Relaxed crystal structures

RbMgBO3 (P213), relaxed in r2SCAN:
{"group": "P2_13", "cell": {"a": 6.936}, "sites": [["Rb", "4a", 0.1079, 0.1079, 0.1079], ["Mg", "4a", 0.3898, 0.3898, 0.3898], ["B", "4a", 0.8532, 0.8532, 0.8532], ["O", "12b", 0, 0.3473, 0.7795]]}

Rb2MgO2 (Ibam), relaxed in r2SCAN:
{"group": "Ibam", "cell": {"a": 6.296, "b": 10.96, "c": 5.493}, "sites": [["Rb", "8j", 0.1395, 0.345, 0], ["Mg", "4a", 0, 0, 0.25], ["O", "8j", 0.1697, 0.0907, 0]]}

Rb2Mg3O4 (Ibam), relaxed in r2SCAN:
{"group": "Ibam", "cell": {"a": 5.194, "b": 9.408, "c": 11.952}, "sites": [["Rb", "8j", 0.2536, 0.1207, 0], ["Mg", "4b", 0.5, 0, 0.25], ["Mg", "8g", 0, 0.2126, 0.25], ["O", "16k", 0.2064, 0.3605, 0.1657]]}
